Relaxed surfaces of Sc2ZnS (Cmcm)

Miller indices refer to the conventional cell with roughly a = 3.7 Å, b = 21.0 Å, c = 3.9 Å. A slab's termination, or an adsorbate's site, needn't be the most stable one. Unless it was free, the lattice is the bulk crystal's, which may come from another functional.

A (111) slab (8 S, 16 Sc and 8 Zn atoms), relaxed in r2SCAN:
32
Lattice="5.3232 0 0 1.2865 10.5239 0 0 0 23.9226" pbc="T T F"
Zn 0.417 1.072 7.43
Sc 3.108 1.76 7.635
S 3.286 4.252 7.78
Sc 0.62 4.072 8.081
S 5.966 6.64 8.11
Sc 3.306 6.746 8.401
Zn 3.221 9.752 8.379
Sc 5.88 9.13 8.497
Zn 3.328 0.736 10.09
Sc 0.678 1.399 10.098
Sc 3.337 3.714 10.465
S 0.682 3.904 10.558
Sc 6.016 6.479 10.828
S 3.356 6.288 10.852
Sc 3.347 8.828 11.052
Zn 5.992 9.437 11.234
Zn 0.795 0.414 12.688
Sc 3.44 1.023 12.87
Sc 0.771 3.373 13.094
S 3.431 3.564 13.07
S 0.782 5.948 13.365
Sc 3.45 6.137 13.458
Sc 6.109 8.452 13.824
Zn 3.459 9.116 13.833
Sc 0.907 0.721 15.425
Zn 3.566 0.1 15.543
Sc 3.481 3.106 15.521
S 0.821 3.211 15.812
Sc 0.844 5.779 15.842
S 3.501 5.6 16.143
Sc 3.679 8.092 16.288
Zn 6.37 8.779 16.493

A (010) slab (2 S, 4 Sc and 2 Zn atoms), relaxed in r2SCAN:
8
Lattice="3.7008 0 0 0 3.8263 0 0 0 22.9558" pbc="T T F"
S 0 0.957 7.332
Sc 1.85 2.87 7.799
Sc 0 0.957 9.938
Zn 1.85 2.87 10.63
Zn 1.85 0.957 12.326
Sc 0 2.87 13.018
Sc 1.85 0.957 15.156
S 0 2.87 15.624

A (112) slab (12 S, 24 Sc and 12 Zn atoms), relaxed in r2SCAN:
48
Lattice="8.3321 0 0 1.6438 10.474 0 0 0 24.9264" pbc="T T F"
Zn 0.898 1.127 7.543
S 1.35 6.516 7.944
Sc 1.457 4 8.108
Sc 9.493 9.004 8.201
Sc 3.641 1.523 8.383
S 3.901 4.043 8.545
Zn 3.691 9.624 8.83
Zn 6.292 0.809 8.851
Sc 3.731 6.594 9.009
Sc 6.248 3.82 9.61
S 6.283 6.419 9.559
Sc 6.222 8.955 9.678
Sc 0.358 1.415 10.119
S 8.765 3.935 10.349
Sc 8.766 6.504 10.471
Zn 8.685 9.468 10.724
Zn 2.908 0.678 10.793
Sc 2.965 3.688 11.092
S 2.961 6.281 11.353
Sc 2.963 8.83 11.457
Sc 5.48 1.256 11.579
S 5.47 3.776 11.992
Sc 5.499 6.385 12.146
Zn 5.558 9.387 12.318
Zn 7.932 0.536 12.608
Sc 7.991 3.537 12.78
S 8.02 6.147 12.934
Sc 8.01 8.666 13.348
Sc 2.195 1.092 13.47
S 2.197 3.642 13.573
Sc 2.193 6.234 13.834
Zn 2.25 9.245 14.134
Zn 4.806 0.454 14.203
Sc 4.724 3.419 14.455
S 4.725 5.987 14.577
Sc 4.8 8.507 14.807
Sc 7.268 0.968 15.248
Sc 7.242 6.102 15.317
S 7.207 3.504 15.367
Sc 1.427 3.328 15.918
Zn 1.467 0.298 16.096
Zn 7.198 9.114 16.075
S 1.257 5.879 16.381
Sc 1.517 8.399 16.543
Sc 3.997 0.918 16.726
Sc 3.701 5.922 16.818
S 3.807 3.407 16.982
Zn 4.26 8.796 17.384

A (311) slab (18 S, 36 Sc and 18 Zn atoms), relaxed in r2SCAN:
72
Lattice="11.2715 0 0 -4.5042 11.188 0 0 0 24.7694" pbc="T T F"
Zn -2.202 8.191 7.422
Sc 0.45 3.222 7.582
S 2.758 4.114 7.577
Zn 7.75 5.999 7.71
S 2.712 10.524 7.761
Sc 9.537 0.226 8.031
Sc 0.368 9.629 7.989
Sc 5.017 5.096 8.082
Zn -1.161 5.286 8.407
Zn 9.157 2.834 8.732
Sc -2.761 10.665 8.743
S 4.012 0.636 8.755
S 4.042 7.189 8.938
Sc 1.703 6.091 8.971
Sc 6.441 1.445 9.089
Sc 6.459 7.96 9.131
Zn 0.16 1.574 9.571
Sc 2.931 2.74 9.911
Sc -1.457 7.534 9.89
S 5.342 3.676 10.099
Sc 7.68 4.684 10.139
S 0.906 8.389 10.064
Sc 3.28 9.377 10.149
Zn 6.036 10.438 10.287
Sc -0.215 4.094 10.777
Zn -3.055 9.376 11.114
Sc 8.962 1.388 11.22
S 2.151 4.995 11.177
Sc -0.277 10.55 11.155
S 6.638 0.321 11.317
Sc 4.568 5.974 11.312
Zn 7.339 7.02 11.583
Sc 1.039 0.729 12.079
Zn -1.699 6 12.177
S 3.394 1.63 12.284
Sc 1.059 7.139 12.335
Sc 5.793 2.605 12.435
S 3.457 8.115 12.486
Zn 8.55 3.744 12.592
Sc 5.812 9.016 12.691
Zn -0.488 2.725 13.186
Sc 2.283 3.771 13.457
Sc -2.111 8.356 13.549
S 0.213 9.423 13.453
S 4.7 4.749 13.593
Sc 2.624 10.382 13.614
Zn 9.906 0.369 13.656
Sc 7.066 5.65 13.992
Zn -3.689 10.494 14.483
Sc 3.571 0.367 14.62
Sc -0.829 5.06 14.63
S 5.945 1.355 14.706
S 1.509 6.069 14.67
Sc 8.308 2.211 14.88
Sc 3.92 7.004 14.858
Zn 6.691 8.17 15.198
Sc 0.392 1.784 15.638
Sc 0.41 8.3 15.68
S 2.809 2.556 15.831
Sc 5.148 3.654 15.799
Zn -2.306 6.91 16.038
S 2.839 9.109 16.014
Sc 5.108 10.267 16.026
Zn 8.012 4.458 16.362
Sc 1.834 4.648 16.688
Sc -2.686 9.518 16.738
Sc 6.483 0.115 16.78
S -0.365 10.408 17.009
Zn -0.899 3.745 17.059
S 4.093 5.63 17.193
Sc 6.401 6.523 17.187
Zn 9.054 1.553 17.347

A (201) slab (14 S, 28 Sc and 14 Zn atoms), relaxed in r2SCAN:
56
Lattice="8.5004 0 0 -4.2502 10.4395 0 0 0 25.7279" pbc="T T F"
Zn 1.494 0.94 7.391
S 1.708 6.387 7.419
Sc 1.727 8.865 7.542
Sc 1.815 3.896 7.773
Zn 4.256 9.539 8.204
S 4.24 3.999 8.251
Sc 4.068 1.486 8.408
Sc 4.095 6.557 8.507
Zn 6.769 0.908 8.795
S -1.832 6.421 9.051
Sc -1.785 8.936 9.119
Sc 6.587 3.851 9.298
Zn 0.723 9.649 9.808
Sc 0.741 1.471 9.936
Sc 0.7 6.581 9.902
S 0.678 4.012 9.976
Sc 3.248 8.949 10.735
Sc 3.251 3.813 10.808
Zn 3.259 0.825 10.871
S 3.228 6.412 10.854
Sc 5.864 1.471 11.471
Sc -2.691 6.618 11.611
S 5.779 4.016 11.672
Zn -2.698 9.545 11.684
Sc -0.156 3.85 12.422
S -0.166 6.438 12.415
Sc -0.112 8.966 12.356
Zn -0.168 0.811 12.458
S 2.36 4.002 13.313
Sc 2.351 6.589 13.306
Zn 2.363 9.628 13.27
Sc 2.306 1.473 13.372
Zn 4.892 0.895 14.044
Sc 4.886 3.822 14.117
S 4.916 6.424 14.056
Sc 4.831 8.968 14.257
S -1.034 4.027 14.874
Sc -1.056 6.627 14.92
Zn -1.064 9.615 14.857
Sc 7.447 1.49 14.993
Sc 1.495 3.858 15.826
S 1.517 6.427 15.752
Sc 1.453 8.968 15.792
Zn 1.472 0.79 15.92
Sc 4.108 6.588 16.43
Sc 3.98 1.503 16.609
S 4.026 4.019 16.677
Zn 3.926 9.531 16.933
Sc 6.6 3.883 17.221
Sc -1.873 8.954 17.32
Zn 6.439 0.9 17.524
S -2.046 6.44 17.476
Sc 0.38 6.544 17.955
Sc 0.468 1.575 18.186
S 0.487 4.053 18.309
Zn 0.701 9.5 18.337

A (112) slab (12 S, 24 Sc and 12 Zn atoms), relaxed in r2SCAN:
48
Lattice="8.3321 0 0 1.6438 10.474 0 0 0 24.8193" pbc="T T F"
Sc 1.871 1.872 7.681
S 2.114 4.38 7.71
Zn 4.435 1.12 8.128
Zn 1.804 9.843 8.103
Sc 2.223 6.879 8.249
Sc 4.497 4.161 8.745
S 4.659 6.731 8.711
Sc 4.448 9.266 8.94
Sc 6.987 1.735 9.054
S 7.048 4.228 9.306
Zn 7.229 9.711 9.396
Sc 7.026 6.753 9.778
Zn 1.052 1.005 10.057
Sc 1.19 3.978 10.205
S 1.216 6.525 10.486
Sc 3.75 1.515 10.689
Sc 9.528 9.038 10.694
S 3.723 4.049 11.101
Sc 3.732 6.643 11.277
Zn 6.339 0.836 11.506
Zn 3.688 9.657 11.553
Sc 6.257 3.838 11.865
Sc 6.313 8.978 12.042
S 6.245 6.427 12.136
S 8.776 3.909 12.683
Sc 0.375 1.358 12.778
Sc 8.763 6.498 12.954
Zn 3 0.679 13.267
Zn 8.681 9.5 13.313
Sc 2.956 3.694 13.542
S 2.966 6.287 13.719
Sc 5.493 1.298 14.125
Sc 2.938 8.822 14.131
S 5.472 3.811 14.333
Sc 5.499 6.358 14.614
Zn 5.636 9.331 14.762
Sc 7.994 3.583 15.042
Zn 7.792 0.625 15.423
S 7.973 6.108 15.514
Sc 8.034 8.601 15.765
Sc 2.24 1.07 15.879
S 2.03 3.605 16.108
Sc 2.192 6.175 16.074
Sc 4.465 3.457 16.57
Zn 4.884 0.493 16.717
Zn 2.254 9.216 16.691
S 4.574 5.956 17.11
Sc 4.817 8.464 17.139

A (113) slab (18 S, 36 Sc and 18 Zn atoms), relaxed in r2SCAN:
72
Lattice="10.6022 0 0 -1.9377 11.5823 0 0 0 25.0352" pbc="T T F"
Zn -0.659 10.664 7.414
Sc 0.851 4.648 7.633
S 3.341 4.925 7.683
Zn 8.678 6.118 7.85
S 4.726 11.121 7.826
Sc 9.099 0.077 7.981
Sc 2.259 10.674 8.035
Sc 5.825 5.295 8.157
Zn 0.496 2.061 8.383
Sc 0.166 8.188 8.623
S 2.686 8.388 8.85
Zn 8.145 9.29 8.864
Sc 3.45 2.71 9.05
S 6.038 2.994 9.003
Sc 8.539 3.585 9.031
Sc 5.181 8.957 9.207
Zn -0.163 5.742 9.802
Sc -0.474 11.528 9.889
S 3.955 0.363 10.136
Sc 2.812 6.094 10.064
Sc 6.5 0.749 10.23
Zn 9.446 1.313 10.298
S 5.347 6.537 10.255
Sc 7.835 6.994 10.329
Sc 0.776 3.385 10.955
Zn -0.787 9.041 11.008
Sc 2.169 9.545 11.245
S 3.286 3.794 11.301
Sc 5.85 4.212 11.409
S 4.724 9.983 11.447
Sc 7.253 10.369 11.447
Zn 8.801 4.73 11.553
Zn 0.471 0.921 12.239
Sc 0.146 6.811 12.324
Sc 3.462 1.412 12.437
S 2.635 7.219 12.445
S 6.03 1.835 12.59
Sc 5.202 7.642 12.598
Sc 8.518 2.243 12.711
Zn 8.193 8.134 12.797
Zn -0.137 4.324 13.482
Sc 2.815 4.843 13.626
Sc -0.526 10.268 13.588
S 2.003 10.653 13.589
S 5.379 5.26 13.734
Sc 4.558 11.091 13.79
Zn 9.452 0.014 14.027
Sc 7.888 5.669 14.081
Sc 0.83 2.06 14.706
Zn -0.781 7.742 14.737
S 3.318 2.518 14.78
Sc 2.164 8.306 14.805
S 4.709 8.691 14.899
Sc 5.853 2.96 14.971
Sc 7.201 9.108 15.146
Zn 8.828 3.312 15.234
Sc 3.483 0.097 15.828
Sc 0.125 5.47 16.004
S 2.626 6.061 16.032
Sc 5.215 6.344 15.986
S 5.978 0.666 16.185
Zn -1.418 11.347 16.171
Sc 8.498 0.866 16.412
Zn 8.168 6.993 16.652
Sc 2.84 3.759 16.878
Sc 4.468 9.963 17
Sc -0.434 8.977 17.054
Zn -0.014 2.936 17.185
S 2.001 9.516 17.209
S 5.324 4.13 17.352
Sc 7.814 4.407 17.402
Zn 7.386 9.973 17.622

A (221) slab (14 S, 28 Sc and 14 Zn atoms), relaxed in r2SCAN:
56
Lattice="8.5004 0 0 0.8056 10.5716 0 0 0 26.7639" pbc="T T F"
Sc 1.904 8.259 7.64
S 1.845 5.804 7.799
Zn 4.364 9.177 8.184
Zn 1.72 0.443 8.503
Sc 1.957 3.39 8.544
Sc 4.202 6.152 8.898
S 4.368 3.599 9.05
Sc 6.85 8.605 9.14
S 6.779 6.123 9.424
Sc 4.201 1.116 9.505
Zn 0.857 9.452 9.728
Sc 6.711 3.653 10.106
Zn 6.86 0.676 10.214
Sc 0.82 6.429 10.235
S 0.799 3.885 10.7
Sc 3.348 8.852 10.723
Sc 0.904 1.371 11.043
S 3.341 6.382 11.231
Zn 5.902 9.672 11.422
Sc 3.347 3.83 11.584
Sc 5.927 6.702 11.922
Zn 3.385 0.875 12.086
Sc 8.46 9.164 12.317
S 5.891 4.161 12.408
Sc 5.92 1.64 12.697
S 8.45 6.672 12.739
Zn 2.473 9.925 13.128
Sc 8.472 4.12 13.157
Zn 8.444 1.171 13.636
Sc 2.445 6.976 13.607
S 2.468 4.425 14.025
Sc 4.997 9.456 14.067
Sc 2.457 1.933 14.447
S 5.026 6.936 14.356
Zn 7.532 10.222 14.677
Sc 4.991 4.395 14.842
Sc 7.57 7.266 15.18
Zn 5.015 1.425 15.342
S 7.576 4.715 15.533
Sc 1.513 9.726 15.721
Sc 7.57 2.244 16.041
S 1.618 7.212 16.064
Sc 1.597 4.667 16.529
Zn 4.057 10.42 16.55
Sc 4.207 7.444 16.658
Zn 1.56 1.644 17.036
S 4.138 4.973 17.34
Sc 6.716 9.98 17.259
Sc 4.067 2.492 17.624
S 6.549 7.498 17.714
Sc 6.716 4.945 17.866
Sc 8.96 7.706 18.22
Zn 8.391 0.082 18.261
Zn 6.553 1.919 18.58
S 0.572 5.292 18.965
Sc 0.513 2.837 19.124

A (113) slab (18 S, 36 Sc and 18 Zn atoms), relaxed in r2SCAN:
72
Lattice="10.6022 0 0 -1.9377 11.5823 0 0 0 26.239" pbc="T T F"
Zn -0.686 10.607 7.44
S 4.7 11.085 7.834
Sc 9.063 0.064 8.031
Sc 2.226 10.627 8.062
Zn 0.53 2.214 8.526
Sc 0.141 8.158 8.681
S 2.661 8.31 8.862
Zn 8.153 9.363 8.946
S 5.944 3.04 8.995
Sc 8.404 3.565 9.085
Sc 3.45 2.484 9.17
Sc 5.149 8.925 9.229
Zn -0.181 5.589 9.623
Sc -0.48 11.572 9.901
S 3.964 0.279 10.201
Sc 6.48 0.76 10.199
S 5.374 6.514 10.173
Zn 9.386 1.392 10.324
Sc 2.805 6.17 10.274
Sc 7.871 6.96 10.271
Sc 0.796 3.409 11.04
Zn -0.821 9.068 10.994
S 3.285 3.802 11.286
Sc 2.176 9.521 11.264
Sc 5.83 4.218 11.366
Sc 7.242 10.409 11.424
Zn 8.781 4.684 11.502
S 4.729 9.984 11.453
Sc 0.134 6.789 12.231
Zn 0.475 0.961 12.267
Sc 3.473 1.416 12.438
S 2.635 7.24 12.531
S 6.022 1.84 12.575
Sc 5.225 7.655 12.608
Sc 8.504 2.252 12.777
Zn 8.174 8.145 12.762
Zn -0.156 4.349 13.477
Sc -0.485 10.241 13.462
Sc 2.794 4.839 13.631
S 5.383 5.254 13.708
S 1.996 10.654 13.664
Sc 4.545 11.078 13.801
Sc 7.885 5.705 14.008
Zn 7.544 11.533 13.972
Zn -0.762 7.809 14.737
Sc 0.776 2.085 14.815
S 3.29 2.51 14.786
Sc 2.188 8.275 14.873
Sc 5.842 2.972 14.975
S 4.734 8.692 14.953
Zn 8.839 3.426 15.245
Sc 7.223 9.085 15.199
Zn -1.367 11.101 15.915
Sc 3.476 0.151 16.04
S 5.992 0.632 16.038
Sc 0.148 5.534 15.968
Sc 5.213 6.323 15.965
S 2.645 5.98 16.066
Sc 8.498 0.922 16.338
Zn 8.2 6.905 16.616
Sc 2.87 3.569 17.01
Sc 4.568 10.01 17.069
Sc -0.385 8.929 17.154
S 2.075 9.454 17.244
Zn -0.134 3.13 17.293
S 5.358 4.184 17.376
Sc 7.878 4.335 17.558
Zn 7.488 10.28 17.713
Sc 0.894 0.847 18.208
Sc 5.792 1.867 18.177
S 3.318 1.409 18.405
Zn 8.705 1.887 18.799

A (133) slab (18 S, 36 Sc and 18 Zn atoms), relaxed in r2SCAN:
72
Lattice="11.7433 0 0 5.2483 10.595 0 0 0 26.0662" pbc="T T F"
Sc 5.088 4.272 7.908
S 5.109 6.771 7.969
Zn 1.106 1.29 8.093
Zn 10.496 10.136 8.262
Sc 7.188 1.648 8.368
Sc 4.998 9.235 8.429
S 7.442 4.143 8.702
Sc 13.358 4.074 9.007
Zn 9.749 0.856 9.059
S 13.24 6.581 9.126
Sc 3.685 1.592 9.312
Sc 7.314 6.637 9.343
Zn 7.508 9.734 9.305
Sc 13.076 9.09 9.393
Sc 9.607 3.777 10.047
S 3.877 4.014 10.03
S 9.709 6.345 10.265
Sc 3.834 6.556 10.302
Zn 6.027 0.69 10.551
Sc 12.031 1.294 10.599
Sc 9.685 8.837 10.646
Zn 15.472 9.511 10.733
Sc 6.186 3.625 11.072
S 12.031 3.785 11.095
S 6.184 6.2 11.538
Sc 12.043 6.339 11.462
Zn 2.721 0.466 11.63
Sc 8.518 1.084 11.653
Sc 6.216 8.747 11.802
Zn 12.027 9.293 11.983
Sc 2.687 3.44 12.203
S 8.536 3.565 12.307
S 14.432 6 12.621
Sc 8.563 6.155 12.692
Zn 10.879 0.248 12.881
Sc 5.049 0.874 13.049
Sc 14.436 8.486 13.017
Zn 8.606 9.112 13.185
Sc 10.922 3.205 13.374
S 5.053 3.36 13.445
S 10.949 5.795 13.759
Sc 5.054 5.92 13.864
Zn 7.458 0.067 14.083
Sc 1.526 0.613 14.264
Sc 10.967 8.276 14.413
Zn 5.021 8.894 14.436
S 13.301 3.16 14.528
Sc 7.442 3.021 14.604
S 7.454 5.575 14.971
Sc 13.299 5.735 14.994
Zn 9.261 10.444 15.333
Sc 9.8 0.523 15.42
Sc 7.454 8.066 15.468
Zn 13.457 8.67 15.516
Sc 3.908 2.804 15.764
S 9.776 3.015 15.801
S 3.865 5.346 16.037
Sc 9.878 5.583 16.019
Sc 6.409 0.27 16.673
Sc 12.171 2.723 16.723
Sc 4.057 7.768 16.755
Zn 5.482 10.221 16.761
S 6.245 2.779 16.94
Zn 9.736 8.504 17.007
Sc 6.127 5.286 17.059
S 12.043 5.217 17.364
Sc 2.744 0.125 17.637
Sc 12.297 7.711 17.698
Zn 14.237 9.818 17.804
Zn 6.636 8.069 17.973
S 2.632 2.589 18.098
Sc 2.654 5.088 18.158
